Relaxed structures: Fm-3m LiCl(100) on I41/a CaWO4(001)

2 cells of LiCl(100) on 1 of CaWO4(001), with [010] along [100]; the film is strained by +2.7% and +2.7% in the plane and −1.6% along its normal. The learned potential PET-MAD placed the film on the substrate, for up to three pairs of terminations. DFT then relaxed up to 6 Å on each side of the interface, with the rest of the substrate held and the rest of the film rigid, and the same atoms of each slab alone.

The interface (7 Ca, 16 Cl, 16 Li, 28 O and 7 W atoms), relaxed in r2SCAN+rVV10:
74
Lattice="5.2217 0 0 0 5.2217 0 0 0 51.2" pbc="T T F"
O 4.329 1.166 6.502
O 0.888 4.069 6.501
W 5.217 0.004 7.486
Ca 2.607 2.612 7.51
O 1.287 0.911 8.388
O 3.929 4.314 8.385
O 3.968 1.751 9.3
O 1.252 3.473 9.302
Ca 2.609 0.001 10.24
W 5.221 2.611 10.249
O 0.816 1.363 11.228
O 4.404 3.86 11.228
O 3.429 1.351 12.113
O 1.793 3.87 12.113
Ca 0 0 13.091
W 2.611 2.611 13.091
O 1.351 1.793 14.069
O 3.87 3.429 14.069
O 3.87 0.818 14.928
O 1.351 4.404 14.928
W 2.611 0 15.905
Ca 0 2.611 15.905
O 1.793 1.26 16.883
O 3.429 3.962 16.883
O 4.404 1.26 17.742
O 0.818 3.962 17.742
W 0 0 18.72
Ca 2.611 2.611 18.72
O 1.26 0.818 19.698
O 3.962 4.404 19.698
O 3.988 1.791 20.574
O 1.233 3.43 20.574
Ca 2.61 5.221 21.533
W 0 2.61 21.573
O 0.878 1.357 22.517
O 4.341 3.862 22.518
O 3.54 1.352 23.356
O 1.678 3.866 23.353
W 2.608 2.61 24.257
Ca 5.22 5.22 24.357
O 1.472 1.677 25.244
O 3.742 3.545 25.244
Cl 3.989 1.157 27.109
Cl 1.223 4.066 27.109
Li 1.334 1.401 27.183
Li 3.868 3.831 27.183
Cl 1.318 1.342 29.644
Li 3.932 1.264 29.621
Cl 3.892 3.883 29.644
Li 1.276 3.962 29.621
Li 1.3 1.307 32.134
Cl 3.91 1.307 32.134
Cl 1.3 3.918 32.134
Li 3.91 3.918 32.134
Cl 1.3 1.307 34.636
Li 3.91 1.307 34.636
Li 1.3 3.918 34.636
Cl 3.91 3.918 34.636
Li 1.3 1.307 37.137
Cl 3.91 1.307 37.137
Cl 1.3 3.918 37.137
Li 3.91 3.918 37.137
Cl 1.3 1.307 39.639
Li 3.91 1.307 39.639
Li 1.3 3.918 39.639
Cl 3.91 3.918 39.639
Cl 3.909 1.305 42.113
Cl 1.298 3.916 42.113
Li 1.312 1.316 42.175
Li 3.923 3.926 42.175
Li 3.913 1.312 44.507
Li 1.303 3.923 44.507
Cl 1.302 1.306 44.681
Cl 3.913 3.917 44.681

The strained slab of Fm-3m LiCl(100) alone (16 Cl and 16 Li atoms), relaxed in r2SCAN+rVV10:
32
Lattice="5.2217 0 0 0 5.2217 0 0 0 30.72" pbc="T T F"
Cl 3.911 1.308 6.566
Cl 1.3 3.919 6.566
Li 1.299 1.311 6.739
Li 3.91 3.921 6.739
Cl 1.3 1.309 9.134
Li 3.911 1.31 9.072
Li 1.3 3.92 9.072
Cl 3.911 3.919 9.134
Li 1.3 1.31 11.607
Cl 3.911 1.31 11.607
Cl 1.3 3.92 11.607
Li 3.911 3.92 11.607
Cl 1.3 1.31 14.109
Li 3.911 1.31 14.109
Li 1.3 3.92 14.109
Cl 3.911 3.92 14.109
Li 1.3 1.31 16.61
Cl 3.911 1.31 16.61
Cl 1.3 3.92 16.61
Li 3.911 3.92 16.61
Cl 1.3 1.31 19.112
Li 3.911 1.31 19.112
Li 1.3 3.92 19.112
Cl 3.911 3.92 19.112
Li 1.313 1.318 21.648
Cl 3.91 1.308 21.586
Cl 1.299 3.918 21.586
Li 3.924 3.929 21.648
Li 3.914 1.315 23.98
Li 1.303 3.925 23.98
Cl 1.302 1.309 24.154
Cl 3.913 3.919 24.154
